Relaxed surfaces of SrLa2Te4 (I-42d)

Miller indices refer to the conventional cell with roughly a = 9.8 Å, c = 9.8 Å. A slab's termination, or an adsorbate's site, needn't be the most stable one. Unless it was free, the lattice is the bulk crystal's, which may come from another functional.

A (100) slab (12 La, 6 Sr and 24 Te atoms), relaxed in r2SCAN+rVV10:
42
Lattice="9.7433 0 0 0 9.7472 0 0 0 30.255" pbc="T T F"
Sr 4.411 2.48 8.068
Te 1.413 3.239 8.446
Te 3.598 9.157 8.451
Te 5.53 5.342 9.311
La 2.393 6.23 9.381
Te 9.041 6.813 9.515
La 8.502 3.745 10.306
La 6.235 8.446 10.276
Te 8.992 0.575 10.934
Te 5.643 1.869 10.958
La 2.382 1.197 11.344
Te 1.74 4.327 12.002
Te 3.208 7.882 12.003
Sr 4.907 4.843 12.667
Sr 0.01 7.354 12.709
Te 8.086 4.352 13.436
Te 6.571 7.837 13.429
La 7.352 1.22 13.864
Te 0.768 0.541 14.367
Te 4.182 1.896 14.367
La 1.301 3.655 15.127
La 3.656 8.529 15.127
Te 4.182 5.414 15.888
Te 0.768 6.77 15.888
La 7.352 6.091 16.391
Te 8.086 2.958 16.819
Te 6.571 9.221 16.826
Sr 0.01 9.704 17.546
Sr 4.907 2.467 17.588
Te 1.74 2.984 18.253
Te 3.208 9.175 18.252
La 2.382 6.113 18.911
Te 5.643 5.441 19.297
Te 8.992 6.735 19.321
La 8.502 3.565 19.949
La 6.235 8.612 19.979
Te 9.041 0.497 20.74
La 2.393 1.081 20.874
Te 5.53 1.968 20.944
Te 1.413 4.072 21.809
Te 3.598 7.901 21.804
Sr 4.411 4.831 22.187

A (100) slab (12 La, 6 Sr and 24 Te atoms), relaxed in r2SCAN+rVV10 with the first 17 atoms held:
42
Lattice="9.7433 0 0 0 9.7472 0 0 0 29.8041" pbc="T T F"
Te 4.132 5.409 12.241
Te 0.74 6.775 12.241
La 7.307 6.092 12.692
Te 8.048 2.972 13.197
Te 6.567 9.212 13.197
Sr 0 0 13.937
Sr 4.872 2.437 13.937
Te 1.696 2.972 14.676
Te 3.176 9.212 14.676
La 2.436 6.092 15.181
Te 5.611 5.409 15.632
Te 9.004 6.775 15.632
La 8.498 3.655 16.372
La 6.117 8.529 16.372
Te 9.004 0.535 17.112
Te 5.611 1.902 17.112
La 2.436 1.218 17.563
Te 1.826 4.211 8.217
Te 3.045 7.973 8.217
La 2.436 1.218 8.273
Sr 4.86 5.238 9.092
Sr 0.012 6.946 9.092
Te 7.956 4.22 9.701
Te 6.659 7.964 9.701
Te 0.647 0.499 10.646
La 7.307 1.218 10.632
Te 4.225 1.938 10.646
La 1.191 3.682 11.502
La 3.681 8.502 11.502
Te 1.799 4.36 17.956
Te 3.072 7.824 17.956
Sr 5.032 4.883 18.957
Sr 9.583 7.301 18.957
Te 8.165 4.219 19.534
Te 6.45 7.965 19.534
La 7.307 1.218 19.802
Te 0.674 0.698 20.553
Te 4.197 1.739 20.553
La 1.597 3.856 21.103
La 3.275 8.328 21.103
Te 4.197 5.46 21.965
Te 0.675 6.724 21.965

A (110) slab (16 La, 8 Sr and 32 Te atoms), relaxed in r2SCAN+rVV10 with the first 22 atoms held:
56
Lattice="8.4391 0 0 -2.8191 15.915 0 0 0 29.4191" pbc="T T F"
La 1.389 5.46 12.107
La 4.199 13.417 12.107
Te 3.055 2.817 12.987
Te 4.46 6.796 12.987
Te 5.865 10.774 12.987
Te -1.169 14.753 12.987
La -0.016 1.481 13.867
La 2.794 9.439 13.867
Te 7.34 4.537 14.034
Te 1.711 12.494 14.034
Sr 4.22 0 14.71
Sr -1.41 7.958 14.71
Te 1.713 6.526 15.386
Te 4.523 14.483 15.386
La 4.233 4.487 15.552
La -1.396 12.445 15.552
Te 1.951 2.036 16.432
Te 6.171 2.036 16.432
Te 0.542 9.993 16.432
Te 4.761 9.993 16.432
La 0.014 4.487 17.312
La 2.824 12.445 17.312
Sr 1.706 4.116 8.145
Te 4.37 2.302 8.328
Te -1.179 10.308 8.439
La 6.773 0.323 9.054
La 1.234 8.57 9.097
Te -0.706 6.039 9.363
Te 3.491 6.335 9.384
Te -2.232 14.208 9.433
Te 1.975 13.974 9.519
La 2.842 0.42 10.51
Te 0.292 2.5 10.503
La 5.715 8.55 10.502
Te 3.144 10.534 10.609
Sr 5.606 4.052 11.042
Sr -0.068 12.019 11.092
Te 5.911 0.614 12.059
Te 0.277 8.5 12.075
Te 5.944 6.551 17.344
Te 0.269 14.519 17.347
Sr 8.384 0.005 18.346
Sr 2.729 8.104 18.372
La 4.191 1.35 18.855
Te 3.139 4.491 18.873
Te 5.93 12.52 18.86
La -1.452 9.487 18.955
Te 2.981 14.698 19.899
Te 6.941 2.814 20.042
Te 1.38 10.8 19.997
Te 0.226 6.677 20.051
La 5.704 5.734 20.319
La 0.112 13.565 20.352
Te 4.743 8.527 20.996
Te 1.998 0.632 21.082
Sr 1.196 3.734 21.28
